Relaxed structures from a DFT study of Ag on In's site in In2O3 (Ia-3); on the In site with 6 O at 2.18 Å

They can include metastable forms, forms that only their symmetry keeps from distorting, and reference structures, such as a clean host or a free molecule. Many lattices were held, and may come from another functional. Learned potentials proposed many of the starting structures, and made any amorphous part.

A supercell with the defect (1 Ag, 63 In and 96 O atoms, charge +2), relaxed in r2SCAN:
160
Lattice="0 -10.157 -10.157 0 -10.157 10.157 -10.157 0 10.157" pbc="T T T"
In -2.197 -10.174 -7.606
O -0.972 -11.58 -6.466
O -1.407 -8.807 -6.109
In -2.547 -12.362 -5.076
In 0 -5.079 -5.078
O -1.422 -13.893 -4.112
O -3.643 -8.819 -4.126
O -4.113 -11.578 -3.736
O -1.344 -11.126 -3.681
O -0.966 -6.51 -3.747
In -2.199 -5.095 -2.551
In -2.205 -15.233 -2.547
In -2.879 -10.156 -2.546
In -0.017 -17.763 -2.198
In -5.076 -12.704 -2.205
O -3.736 -14.269 -1.421
O -6.467 -11.129 -1.423
O -1.342 -9.188 -1.427
O -0.952 -3.65 -1.352
O -0.968 -13.838 -1.343
O -4.111 -8.736 -1.349
O -1.424 -16.624 -0.973
O -3.681 -11.5 -0.969
O -1.418 -6.41 -0.969
In -0.009 -15.238 0.009
In -2.545 -13.036 0.001
In -7.606 -12.355 -0.017
In 0 -10.157 0
In -5.081 -10.149 -0.009
In -2.536 -7.958 -0.005
In -5.078 -5.078 0
In -2.542 -2.899 -0.04
Ag 0 0 0
O -1.317 -1.296 0.872
O -3.648 -16.578 0.976
O -1.428 -11.499 0.969
O -6.507 -8.805 0.953
O -3.647 -6.41 0.966
O -0.872 -18.997 1.297
O -4.127 -13.8 1.338
O -6.109 -11.564 1.349
O -8.86 -11.029 1.316
O -0.969 -8.729 1.342
O -4.1 -3.642 1.33
O -1.349 -14.268 1.421
O -3.747 -9.188 1.418
O -6.422 -6.042 1.437
O -1.349 -4.048 1.406
In -0.005 -12.693 2.199
In -5.062 -7.606 2.198
In -2.884 -15.226 2.544
In -2.199 -10.153 2.536
In -7.258 -10.117 2.542
In -2.881 -5.065 2.537
In -5.092 -12.694 2.881
In -10.117 -7.615 2.898
In -0.001 -7.611 2.879
In -5.087 -2.544 2.883
O -1.33 -16.213 3.641
O -3.747 -11.123 3.647
O -8.805 -9.204 3.65
O -1.338 -6.031 3.643
O -3.736 -0.975 3.649
O -4.106 -16.656 3.735
O -6.422 -14.263 3.658
O -9.182 -13.806 3.736
O -0.969 -11.575 3.747
O -6.041 -8.72 3.735
O -4.104 -6.495 3.736
O -6.42 -4.104 3.662
O -3.661 -13.893 4.104
O -6.516 -11.487 4.1
O -1.421 -8.808 4.11
O -8.72 -6.423 4.116
O -3.657 -3.735 4.105
In -2.537 -17.433 5.066
In -5.078 -15.235 5.079
In -7.613 -13.041 5.087
In -2.551 -12.355 5.062
In -10.149 -10.166 5.076
In -5.079 -10.157 5.078
In -0.008 -10.148 5.081
In -7.606 -7.959 5.095
In -2.544 -7.273 5.069
In -5.079 -5.079 5.078
In 0 -5.079 5.079
In -7.62 -2.881 5.091
In -5.079 0 5.079
O -1.437 -13.892 6.041
O -8.736 -11.506 6.046
O -6.5 -16.579 6.052
O -3.642 -8.827 6.056
O -6.496 -6.421 6.053
O -6.053 -13.818 6.421
O -4.117 -11.594 6.422
O -9.188 -8.739 6.41
O -0.975 -6.508 6.421
O -6.052 -3.658 6.422
O -6.421 -19.339 6.508
O -3.737 -16.21 6.495
O -8.819 -14.283 6.514
O -1.352 -11.11 6.507
O -6.41 -9.191 6.509
O -3.735 -6.051 6.499
O -8.827 -4.101 6.516
In -5.07 -17.77 7.274
In -10.156 -12.703 7.278
In -0.04 -12.699 7.258
In -5.065 -7.62 7.276
In -7.276 -15.249 7.62
In -7.958 -10.161 7.621
In -2.899 -10.197 7.614
In -7.273 -5.088 7.613
In -5.095 -12.708 7.959
In -10.153 -7.621 7.958
O -3.735 -14.272 8.72
O -6.41 -11.125 8.739
O -8.808 -6.046 8.736
O -6.056 -16.672 8.827
O -8.808 -16.266 8.751
O -9.188 -11.584 8.815
O -1.297 -9.285 8.841
O -4.048 -8.75 8.807
O -6.031 -6.514 8.819
O -9.285 -1.318 8.859
O -6.51 -13.903 9.191
O -3.65 -11.508 9.204
O -8.729 -8.815 9.188
O -6.509 -3.736 9.181
O -8.84 -19.019 9.285
In -10.148 -5.076 10.148
In -7.615 -17.415 10.197
In -7.621 -12.356 10.162
In -5.076 -10.165 10.166
In -2.55 -7.96 10.174
In -7.612 -7.278 10.156
In -5.079 -5.079 10.157
O -8.739 -13.904 11.126
O -6.477 -8.814 11.126
O -8.733 -3.69 11.13
O -9.205 -16.664 11.509
O -6.046 -11.578 11.506
O -9.189 -6.476 11.5
O -8.815 -11.126 11.584
O -3.691 -9.185 11.581
O -6.421 -6.045 11.578
In -5.081 -7.61 12.362
In -10.14 -2.551 12.355
In -7.959 -15.219 12.708
In -7.278 -10.158 12.703
In -7.952 -5.081 12.704
O -8.814 -9.188 13.838
O -9.191 -13.804 13.904
O -6.044 -8.735 13.893
O -6.514 -11.495 14.283
O -8.735 -6.421 14.269
In -7.61 -7.952 15.233
O -8.75 -11.507 16.266
O -9.185 -8.734 16.623
In -7.96 -10.141 17.763
